Relaxed structures: amorphous Sc0.6Al0.4O0.91N0.39 on GaN

The learned potential PET-MAD made the insulator by melting and quenching. DFT then relaxed each cell, the stacks only partly.

A periodic stack with two interfaces, and hydrogen caps where the channel is cut (Al21Ga120H18N143O54Sc32), relaxed in r2SCAN:
388
Lattice="9.5674 5.5237 0 -9.5674 5.5237 0 0 0 46.3666" pbc="T T T"
Ga -1.562 8.303 -0.001
Ga 0.025 0.039 0.09
Ga 4.817 2.793 0.06
Ga -0.041 5.537 0.058
Ga 3.144 5.606 0.064
Ga 6.375 5.564 0.351
N -3.226 1.891 0.636
N -0.001 1.9 0.599
N 3.179 1.927 0.634
N -7.927 4.651 0.614
N -4.812 4.67 0.571
N 4.759 4.653 0.642
N 0.028 7.398 0.632
N 3.211 7.446 0.644
N -1.622 4.629 0.699
N 1.577 4.644 0.682
N 7.977 4.629 0.675
N -3.157 7.414 0.654
Ga -4.79 4.617 2.539
Ga 3.177 1.846 2.579
Ga -3.196 1.878 2.616
Ga 0.003 1.863 2.563
Ga -7.951 4.606 2.573
Ga -1.601 4.609 2.604
Ga 1.585 4.599 2.602
Ga 4.762 4.599 2.635
Ga -3.18 7.361 2.591
Ga 0.01 7.366 2.584
Ga 3.192 7.387 2.581
Ga -1.579 10.117 2.645
N 0 0 3.237
N -4.784 2.762 3.237
N -1.595 2.762 3.237
N 1.595 2.762 3.237
N 4.784 2.762 3.237
N -6.378 5.524 3.237
N -3.189 5.524 3.237
N 0 5.524 3.237
N 3.189 5.524 3.237
N 6.378 5.524 3.237
N -1.595 8.286 3.237
N 1.595 8.286 3.237
Ga 0 0 5.194
Ga -4.784 2.762 5.194
Ga -1.595 2.762 5.194
Ga 1.595 2.762 5.194
Ga 4.784 2.762 5.194
Ga -6.378 5.524 5.194
Ga -3.189 5.524 5.194
Ga 0 5.524 5.194
Ga 3.189 5.524 5.194
Ga 6.378 5.524 5.194
Ga -1.595 8.286 5.194
Ga 1.595 8.286 5.194
N -3.189 1.841 5.835
N 0 1.841 5.835
N 3.189 1.841 5.835
N -7.973 4.603 5.835
N -4.784 4.603 5.835
N -1.595 4.603 5.835
N 1.595 4.603 5.835
N 4.784 4.603 5.835
N 7.973 4.603 5.835
N -3.189 7.365 5.835
N 0 7.365 5.835
N 3.189 7.365 5.835
Ga -3.189 1.841 7.792
Ga 0 1.841 7.792
Ga 3.189 1.841 7.792
Ga -7.973 4.603 7.792
Ga -4.784 4.603 7.792
Ga -1.595 4.603 7.792
Ga 1.595 4.603 7.792
Ga 4.784 4.603 7.792
Ga 7.973 4.603 7.792
Ga -3.189 7.365 7.792
Ga 0 7.365 7.792
Ga 3.189 7.365 7.792
N 0 0 8.432
N -4.784 2.762 8.432
N -1.595 2.762 8.432
N 1.595 2.762 8.432
N 4.784 2.762 8.432
N -6.378 5.524 8.432
N -3.189 5.524 8.432
N 0 5.524 8.432
N 3.189 5.524 8.432
N 6.378 5.524 8.432
N -1.595 8.286 8.432
N 1.595 8.286 8.432
Ga 0 0 10.389
Ga -4.784 2.762 10.389
Ga -1.595 2.762 10.389
Ga 1.595 2.762 10.389
Ga 4.784 2.762 10.389
Ga -6.378 5.524 10.389
Ga -3.189 5.524 10.389
Ga 0 5.524 10.389
Ga 3.189 5.524 10.389
Ga 6.378 5.524 10.389
Ga -1.595 8.286 10.389
Ga 1.595 8.286 10.389
N -3.189 1.841 11.029
N 0 1.841 11.029
N 3.189 1.841 11.029
N -7.973 4.603 11.029
N -4.784 4.603 11.029
N -1.595 4.603 11.029
N 1.595 4.603 11.029
N 4.784 4.603 11.029
N 7.973 4.603 11.029
N -3.189 7.365 11.029
N 0 7.365 11.029
N 3.189 7.365 11.029
H -3.189 1.841 12.049
H 0 1.841 12.049
H 3.189 1.841 12.049
H -7.973 4.603 12.049
H -1.595 4.603 12.049
H 4.784 4.603 12.049
H -3.189 7.365 12.049
H 0 7.365 12.049
H 3.189 7.365 12.049
H -3.189 1.841 16.009
H 0 1.841 16.009
H 3.189 1.841 16.009
H -7.973 4.603 16.009
H -1.595 4.603 16.009
H 4.784 4.603 16.009
H -3.189 7.365 16.009
H 0 7.365 16.009
H 3.189 7.365 16.009
N -3.189 1.841 17.029
N 0 1.841 17.029
N 3.189 1.841 17.029
N -7.973 4.603 17.029
N -4.784 4.603 17.029
N -1.595 4.603 17.029
N 1.595 4.603 17.029
N 4.784 4.603 17.029
N 7.973 4.603 17.029
N -3.189 7.365 17.029
N 0 7.365 17.029
N 3.189 7.365 17.029
Ga 0 0 17.669
Ga -4.784 2.762 17.669
Ga -1.595 2.762 17.669
Ga 1.595 2.762 17.669
Ga 4.784 2.762 17.669
Ga -6.378 5.524 17.669
Ga -3.189 5.524 17.669
Ga 0 5.524 17.669
Ga 3.189 5.524 17.669
Ga 6.378 5.524 17.669
Ga -1.595 8.286 17.669
Ga 1.595 8.286 17.669
N 0 0 19.626
N -4.784 2.762 19.626
N -1.595 2.762 19.626
N 1.595 2.762 19.626
N 4.784 2.762 19.626
N -6.378 5.524 19.626
N -3.189 5.524 19.626
N 0 5.524 19.626
N 3.189 5.524 19.626
N 6.378 5.524 19.626
N -1.595 8.286 19.626
N 1.595 8.286 19.626
Ga -3.189 1.841 20.266
Ga 0 1.841 20.266
Ga 3.189 1.841 20.266
Ga -7.973 4.603 20.266
Ga -4.784 4.603 20.266
Ga -1.595 4.603 20.266
Ga 1.595 4.603 20.266
Ga 4.784 4.603 20.266
Ga 7.973 4.603 20.266
Ga -3.189 7.365 20.266
Ga 0 7.365 20.266
Ga 3.189 7.365 20.266
N -3.189 1.841 22.223
N 0 1.841 22.223
N 3.189 1.841 22.223
N -7.973 4.603 22.223
N -4.784 4.603 22.223
N -1.595 4.603 22.223
N 1.595 4.603 22.223
N 4.784 4.603 22.223
N 7.973 4.603 22.223
N -3.189 7.365 22.223
N 0 7.365 22.223
N 3.189 7.365 22.223
Ga 0 0 22.863
Ga -4.784 2.762 22.863
Ga -1.595 2.762 22.863
Ga 1.595 2.762 22.863
Ga 4.784 2.762 22.863
Ga -6.378 5.524 22.863
Ga -3.189 5.524 22.863
Ga 0 5.524 22.863
Ga 3.189 5.524 22.863
Ga 6.378 5.524 22.863
Ga -1.595 8.286 22.863
Ga 1.595 8.286 22.863
N 0 0 24.82
N -4.784 2.762 24.82
N -1.595 2.762 24.82
N 1.595 2.762 24.82
N 4.784 2.762 24.82
N -6.378 5.524 24.82
N -3.189 5.524 24.82
N 0 5.524 24.82
N 3.189 5.524 24.82
N 6.378 5.524 24.82
N -1.595 8.286 24.82
N 1.595 8.286 24.82
Ga 3.185 1.84 25.443
Ga 1.59 10.12 25.448
Ga -3.19 1.846 25.488
Ga -0.001 1.841 25.458
Ga -4.774 4.593 25.46
Ga -1.588 4.595 25.479
Ga 1.591 4.601 25.483
Ga 4.778 4.599 25.489
Ga -3.186 7.356 25.475
Ga -0.006 7.353 25.477
Ga 3.202 7.365 25.469
Ga -1.595 10.117 25.467
N 0.01 1.789 27.397
N -1.572 4.532 27.406
N -4.772 4.562 27.381
N 1.598 4.55 27.424
N -6.393 7.314 27.381
N -3.181 7.315 27.425
N -0.016 7.311 27.428
N 3.219 7.348 27.404
N -1.593 10.071 27.422
N 1.575 10.075 27.398
N 4.776 4.55 27.469
N 6.386 7.333 27.45
Ga -6.375 5.465 27.942
Ga 1.594 2.702 28.042
Ga 6.396 5.487 28.033
Ga -4.798 8.185 28.022
Ga 1.594 8.22 27.978
Ga -0.009 11.006 28.019
Ga -1.564 2.701 28.076
Ga -3.159 5.451 28.085
Ga -0.005 5.457 28.141
Ga 3.153 5.518 28.089
Ga -1.603 8.228 28.091
Ga -4.758 2.758 28.156
O -6.368 5.407 29.806
O -1.402 2.5 29.95
O 1.581 2.517 29.92
N -3.176 5.274 29.934
O 6.417 5.394 29.909
O -4.948 8.058 29.899
O 1.651 8.151 29.858
O -0.006 11.02 29.894
N -0.007 5.38 30.015
N 3.12 5.634 29.991
O -1.62 8.214 29.974
N -4.826 2.831 30.083
Sc 4.676 4.507 30.648
Al -4.805 4.697 30.635
Al 3.207 7.421 30.586
Al 0.119 1.612 30.891
Sc -1.641 4.383 30.926
Sc 1.576 4.456 30.96
Al -6.356 7.032 31.024
Sc -0.059 7.236 31.04
Sc 1.542 10.046 30.952
Sc -3.412 7.03 31.189
Sc 6.279 7.193 31.214
Sc -1.636 9.95 31.222
N -4.973 6.075 31.876
O -1.38 0.831 32.016
O 3.205 3.423 31.978
N -7.949 6.346 31.962
O 5.051 5.818 32.134
N 0.033 9.12 32.082
O 0.146 3.236 32.151
O 2.921 8.108 32.175
O -1.598 6.262 32.302
O -2.598 3.188 32.425
O -3.201 8.839 32.411
O 1.2 6.032 32.522
Sc -1.239 2.185 33.484
Sc 1.822 2.298 33.485
Sc 4.551 4.277 33.493
Al 2.297 7.154 33.477
Sc -0.269 5.272 33.653
Sc 0.642 10.073 33.813
Sc -1.959 7.914 33.951
O 0.486 1.019 34.497
O 3.115 5.886 34.483
O -1.156 9.639 34.535
O 1.51 8.295 34.592
O 0.448 3.633 34.73
N 3.39 2.942 34.753
O -0.604 6.739 34.812
O 5.624 5.089 35.003
O -2.013 1.83 35.378
O -3.196 7.793 35.683
Sc 7.466 5.256 35.769
Al 4.329 5.952 35.787
Al -4.973 7.803 35.893
Sc 2.038 4.257 36.009
Al 0.808 7.573 36.122
Sc -0.123 1.978 36.301
O 4.733 7.421 36.504
O 1.077 5.881 36.658
Sc -2.985 2.947 37.044
O 3.729 4.854 37.034
N 8.944 5.715 37.245
O 2.051 8.695 37.169
N -4.46 4.323 37.335
N -0.546 8.02 37.312
O 1.507 2.753 37.445
Al -2.355 7.997 37.38
Al 3.788 8.581 37.425
N -1.094 3.622 37.61
N -5.248 7.419 37.628
O 6.588 4.191 37.697
Sc -0.621 5.824 37.967
Al -4.258 5.903 38.143
Sc 0.447 9.627 38.124
Sc 4.618 3.947 38.497
Al 7.62 5.464 38.538
N -2.59 6.586 38.612
Al 0.366 3.431 38.692
O 6.644 6.94 38.676
Sc 2.599 1.581 38.868
O 3.932 7.977 39.203
O -7.697 5.149 39.599
O 3.241 3.24 39.704
N 0.371 5.039 39.679
O -4.886 5.631 39.843
Al 5.301 7.035 39.834
N -1.035 10.103 39.812
N 0.675 2.279 40.149
O 4.968 5.309 40.201
Sc -6.071 4.115 40.273
Sc -1.421 2.932 40.746
Sc -2.984 6.074 40.673
Sc 0.223 0.255 40.87
Sc 1.916 3.994 40.931
O -3.509 2.567 41.073
Al -1.441 9.045 41.241
Al -0.129 5.842 41.32
O -1.306 7.265 41.329
Al 4.978 4.594 41.871
N -1.544 4.663 41.915
O -3.061 9.187 42.031
N -1.193 1.409 42.117
O -6.088 3.647 42.189
N 1.513 5.737 42.228
O -0.035 9.617 42.207
O 3.596 3.511 42.333
O -4.206 6.44 42.267
O 4.892 6.11 42.817
Sc -3.148 1.885 42.939
Sc 3.088 7.331 43.237
Sc -4.923 4.916 43.435
Sc -3.072 7.565 43.505
Sc -0.146 1.78 43.774
Al 3.377 2.45 43.758
Al -1.653 4.613 43.781
Al 1.488 4.901 43.856
Al 0.074 9.314 43.897
N 1.684 3.029 44.318
N -1.764 2.821 44.442
O -4.865 2.89 44.389
N -3.071 5.603 44.443
O -6.23 6.142 44.385
O -1.396 8.455 44.518
O 1.534 8.45 44.454
O -0.127 5.256 44.585
O -4.642 8.353 44.582
O 0.013 10.96 44.62
O 2.766 5.826 44.67
Ga -4.797 2.832 46.249
Ga -1.638 2.83 46.308
Ga 1.596 2.856 46.26
Ga -3.172 5.562 46.296
Ga -6.382 5.655 46.263
Ga 1.625 8.316 46.308

A periodic stack with two interfaces, and hydrogen caps where the channel is cut (Al21Ga120H18N143O54Sc32), relaxed in r2SCAN:
388
Lattice="9.5674 5.5237 0 -9.5674 5.5237 0 0 0 46.4477" pbc="T T T"
Ga 3.184 5.478 0.023
Ga -1.557 8.261 0.002
Ga 1.572 2.68 0.141
Ga -4.773 8.236 0.097
Ga -3.183 5.493 0.31
N -0.063 1.796 0.641
N -4.804 4.569 0.575
N -1.573 4.569 0.592
N 0.021 7.321 0.625
N 3.168 7.331 0.624
N 6.362 7.335 0.633
N 1.584 10.1 0.589
N 1.605 4.55 0.677
N 4.788 4.573 0.652
N -6.364 7.291 0.666
N -3.157 7.337 0.677
N -1.586 10.085 0.668
Ga -0.02 1.828 2.58
Ga -4.81 4.589 2.594
Ga -1.569 4.583 2.596
Ga 1.601 4.601 2.608
Ga 4.788 4.611 2.591
Ga 7.975 4.607 2.588
Ga -6.377 7.35 2.605
Ga -3.18 7.38 2.641
Ga 0.007 7.362 2.576
Ga 3.182 7.361 2.576
Ga 6.38 7.36 2.565
Ga 1.587 10.125 2.554
N 0 0 3.237
N -4.784 2.762 3.237
N -1.595 2.762 3.237
N 1.595 2.762 3.237
N 4.784 2.762 3.237
N -6.378 5.524 3.237
N -3.189 5.524 3.237
N 0 5.524 3.237
N 3.189 5.524 3.237
N 6.378 5.524 3.237
N -1.595 8.286 3.237
N 1.595 8.286 3.237
Ga 0 0 5.194
Ga -4.784 2.762 5.194
Ga -1.595 2.762 5.194
Ga 1.595 2.762 5.194
Ga 4.784 2.762 5.194
Ga -6.378 5.524 5.194
Ga -3.189 5.524 5.194
Ga 0 5.524 5.194
Ga 3.189 5.524 5.194
Ga 6.378 5.524 5.194
Ga -1.595 8.286 5.194
Ga 1.595 8.286 5.194
N -3.189 1.841 5.835
N 0 1.841 5.835
N 3.189 1.841 5.835
N -7.973 4.603 5.835
N -4.784 4.603 5.835
N -1.595 4.603 5.835
N 1.595 4.603 5.835
N 4.784 4.603 5.835
N 7.973 4.603 5.835
N -3.189 7.365 5.835
N 0 7.365 5.835
N 3.189 7.365 5.835
Ga -3.189 1.841 7.792
Ga 0 1.841 7.792
Ga 3.189 1.841 7.792
Ga -7.973 4.603 7.792
Ga -4.784 4.603 7.792
Ga -1.595 4.603 7.792
Ga 1.595 4.603 7.792
Ga 4.784 4.603 7.792
Ga 7.973 4.603 7.792
Ga -3.189 7.365 7.792
Ga 0 7.365 7.792
Ga 3.189 7.365 7.792
N 0 0 8.432
N -4.784 2.762 8.432
N -1.595 2.762 8.432
N 1.595 2.762 8.432
N 4.784 2.762 8.432
N -6.378 5.524 8.432
N -3.189 5.524 8.432
N 0 5.524 8.432
N 3.189 5.524 8.432
N 6.378 5.524 8.432
N -1.595 8.286 8.432
N 1.595 8.286 8.432
Ga 0 0 10.389
Ga -4.784 2.762 10.389
Ga -1.595 2.762 10.389
Ga 1.595 2.762 10.389
Ga 4.784 2.762 10.389
Ga -6.378 5.524 10.389
Ga -3.189 5.524 10.389
Ga 0 5.524 10.389
Ga 3.189 5.524 10.389
Ga 6.378 5.524 10.389
Ga -1.595 8.286 10.389
Ga 1.595 8.286 10.389
N -3.189 1.841 11.029
N 0 1.841 11.029
N 3.189 1.841 11.029
N -7.973 4.603 11.029
N -4.784 4.603 11.029
N -1.595 4.603 11.029
N 1.595 4.603 11.029
N 4.784 4.603 11.029
N 7.973 4.603 11.029
N -3.189 7.365 11.029
N 0 7.365 11.029
N 3.189 7.365 11.029
H -3.189 1.841 12.049
H 0 1.841 12.049
H 3.189 1.841 12.049
H -7.973 4.603 12.049
H -1.595 4.603 12.049
H 4.784 4.603 12.049
H -3.189 7.365 12.049
H 0 7.365 12.049
H 3.189 7.365 12.049
H -3.189 1.841 16.009
H 0 1.841 16.009
H 3.189 1.841 16.009
H -7.973 4.603 16.009
H -1.595 4.603 16.009
H 4.784 4.603 16.009
H -3.189 7.365 16.009
H 0 7.365 16.009
H 3.189 7.365 16.009
N -3.189 1.841 17.029
N 0 1.841 17.029
N 3.189 1.841 17.029
N -7.973 4.603 17.029
N -4.784 4.603 17.029
N -1.595 4.603 17.029
N 1.595 4.603 17.029
N 4.784 4.603 17.029
N 7.973 4.603 17.029
N -3.189 7.365 17.029
N 0 7.365 17.029
N 3.189 7.365 17.029
Ga 0 0 17.669
Ga -4.784 2.762 17.669
Ga -1.595 2.762 17.669
Ga 1.595 2.762 17.669
Ga 4.784 2.762 17.669
Ga -6.378 5.524 17.669
Ga -3.189 5.524 17.669
Ga 0 5.524 17.669
Ga 3.189 5.524 17.669
Ga 6.378 5.524 17.669
Ga -1.595 8.286 17.669
Ga 1.595 8.286 17.669
N 0 0 19.626
N -4.784 2.762 19.626
N -1.595 2.762 19.626
N 1.595 2.762 19.626
N 4.784 2.762 19.626
N -6.378 5.524 19.626
N -3.189 5.524 19.626
N 0 5.524 19.626
N 3.189 5.524 19.626
N 6.378 5.524 19.626
N -1.595 8.286 19.626
N 1.595 8.286 19.626
Ga -3.189 1.841 20.266
Ga 0 1.841 20.266
Ga 3.189 1.841 20.266
Ga -7.973 4.603 20.266
Ga -4.784 4.603 20.266
Ga -1.595 4.603 20.266
Ga 1.595 4.603 20.266
Ga 4.784 4.603 20.266
Ga 7.973 4.603 20.266
Ga -3.189 7.365 20.266
Ga 0 7.365 20.266
Ga 3.189 7.365 20.266
N -3.189 1.841 22.223
N 0 1.841 22.223
N 3.189 1.841 22.223
N -7.973 4.603 22.223
N -4.784 4.603 22.223
N -1.595 4.603 22.223
N 1.595 4.603 22.223
N 4.784 4.603 22.223
N 7.973 4.603 22.223
N -3.189 7.365 22.223
N 0 7.365 22.223
N 3.189 7.365 22.223
Ga 0 0 22.863
Ga -4.784 2.762 22.863
Ga -1.595 2.762 22.863
Ga 1.595 2.762 22.863
Ga 4.784 2.762 22.863
Ga -6.378 5.524 22.863
Ga -3.189 5.524 22.863
Ga 0 5.524 22.863
Ga 3.189 5.524 22.863
Ga 6.378 5.524 22.863
Ga -1.595 8.286 22.863
Ga 1.595 8.286 22.863
N 0 0 24.82
N -4.784 2.762 24.82
N -1.595 2.762 24.82
N 1.595 2.762 24.82
N 4.784 2.762 24.82
N -6.378 5.524 24.82
N -3.189 5.524 24.82
N 0 5.524 24.82
N 3.189 5.524 24.82
N 6.378 5.524 24.82
N -1.595 8.286 24.82
N 1.595 8.286 24.82
Ga 1.589 4.608 25.427
Ga -3.189 1.85 25.473
Ga -0.005 1.848 25.457
Ga 3.196 1.848 25.464
Ga -7.97 4.606 25.477
Ga -4.786 4.601 25.479
Ga -1.595 4.606 25.453
Ga 4.783 4.611 25.493
Ga 7.974 4.609 25.486
Ga -3.191 7.377 25.474
Ga -0.001 7.368 25.474
Ga 3.195 7.372 25.496
N 1.546 4.627 27.337
N -3.177 1.891 27.419
N -0.009 1.891 27.379
N 3.208 1.886 27.413
N -7.952 4.629 27.426
N -4.787 4.632 27.445
N -1.616 4.658 27.39
N 4.786 4.669 27.449
N -3.187 7.421 27.423
N -0.003 7.385 27.439
N 7.985 4.638 27.461
N 3.208 7.41 27.457
Ga 1.599 2.807 27.962
Ga -0.011 5.534 28.006
Ga -6.373 5.581 28.043
Ga -3.199 5.583 28.006
Ga 6.393 5.594 28.04
Ga 0.039 0.069 28.085
Ga -4.757 2.788 28.135
Ga -1.593 2.829 28.078
Ga 4.791 2.822 28.135
Ga 3.103 5.547 28.089
Ga -1.589 8.314 28.085
Ga 1.602 8.303 28.078
O 1.528 2.841 29.836
O -0.124 5.45 29.945
N 2.808 5.358 29.889
O -6.308 5.644 29.947
O -3.11 5.64 29.892
O 1.398 8.378 29.913
N 0.123 0.264 29.953
O -4.461 2.91 29.979
N 4.834 2.874 30.018
N -1.494 3.014 29.965
O 6.436 5.749 29.988
O -1.569 8.357 29.98
Al -0.009 2.057 30.565
Sc 4.524 4.896 30.645
Al -1.718 4.773 30.696
Al 1.374 4.642 30.798
Sc -7.911 4.585 30.934
Sc 8.126 4.801 30.863
Sc -4.777 4.667 31.029
Sc -2.934 2.046 31.111
Sc 3.271 2.05 31.087
Sc -3.202 7.569 31.122
Sc 0.153 7.319 31.176
O 0.538 3.358 31.929
O -1.654 6.233 31.955
O 0.052 9.246 32.002
O 1.304 5.94 32.148
O -2.91 4.024 32.153
N -1.177 1.188 32.316
N -6.188 3.887 32.288
O -7.801 6.528 32.286
N -4.825 6.66 32.354
O -2.735 9.409 32.421
N 3.808 4.454 32.507
Al 0.399 1.956 33.027
O 5.646 6.545 33.056
Al 5.449 4.679 33.335
Al -2.354 5.306 33.353
Al 2.489 5.439 33.374
Sc -6.502 5.484 33.507
Sc 4.38 8.179 33.721
Sc -0.88 9.703 33.722
Al -4.521 7.337 34.094
Sc -2.167 1.641 34.206
O -0.98 5.066 34.414
O 2.792 7 34.377
O -8.541 5.021 34.457
O -0.364 8.042 34.636
N 0.01 2.309 34.834
N -3.32 6.122 34.757
O -3.477 3.033 34.924
N 5.3 3.532 34.874
O 7.418 5.301 34.938
O -6.235 7.073 34.854
Sc 1.642 8.655 34.911
O -5.947 4.096 34.994
N 2.034 4.571 34.965
Al 0.267 4.134 35.161
Sc 1.215 0.958 35.822
Sc 3.4 3.337 35.788
Sc -1.542 6.569 35.838
Al 6.61 4.145 36.014
Sc -4.123 4.582 36.03
Sc 2.079 6.169 36.428
O 0.158 5.262 36.751
N 1.506 8.262 36.902
N -1.719 8.77 37.097
O -2.495 5.106 37.209
O 2.467 1.961 37.294
O -9.284 5.449 37.296
O 3.822 7.068 37.366
O 5.777 4.89 37.456
O 2.944 4.6 37.647
Al 0.043 9.137 37.562
O -5.698 4.69 37.753
Al 3.041 8.571 38.003
Al 4.374 5.644 38.186
Sc -0.97 4.662 38.337
Al 2.008 3.273 38.478
Al 7.17 4.311 38.471
Al -0.114 0.876 38.75
Sc -6.401 6.247 38.779
N 0.209 2.792 38.856
O 7.849 5.802 39.224
O -0.03 9.082 39.434
O 3.198 2.728 39.688
O -8.136 5.792 39.695
O -0.889 6.105 39.724
N 2.727 8.428 39.801
O 4.535 5.923 39.905
O -2.977 8.983 39.867
Al 1.459 9.575 40.409
Al 3.05 6.823 40.639
Sc -1.286 7.994 40.565
N 1.942 5.267 40.869
Sc 0.43 2.598 41.05
Sc 6.238 5.13 41.014
Al 0.113 5.612 41.14
Al 3.158 3.836 41.15
N -0.757 4.086 41.86
N 0.082 7.269 42.094
O -1.799 9.509 42.164
O 1.576 9.984 42.187
N 2.122 2.67 42.273
N 4.686 4.297 42.307
O 6.537 6.825 42.287
O -0.287 1.333 42.444
O -4.369 4.275 42.411
O 3.314 7.256 42.386
Sc -2.704 3.346 42.564
Sc -6.031 3.733 43.231
Sc -8.05 6.303 43.333
Sc -0.115 8.967 43.313
Sc 1.592 6.524 43.409
Sc 4.824 6.308 43.525
Sc 0.087 3.537 43.724
Al 7.935 6.43 43.668
Sc -3.173 9.084 43.67
Sc 3.322 3.418 43.803
N -1.669 2.697 44.406
O -6.566 5.359 44.475
N 6.505 5.43 44.523
O 9.43 5.459 44.512
O 1.513 8.193 44.512
O 0.345 5.324 44.595
O 3.185 5.368 44.578
O 4.616 8.083 44.581
O -1.561 8.276 44.626
O -4.673 8.136 44.711
O 1.619 2.507 44.761
Ga -1.655 2.708 46.293
Ga -6.41 5.496 46.314
Ga 0.05 5.493 46.415
Ga 6.402 5.479 46.391
Ga 4.779 8.215 46.398
Ga 1.593 8.26 46.386
Ga -0.034 11.007 46.397
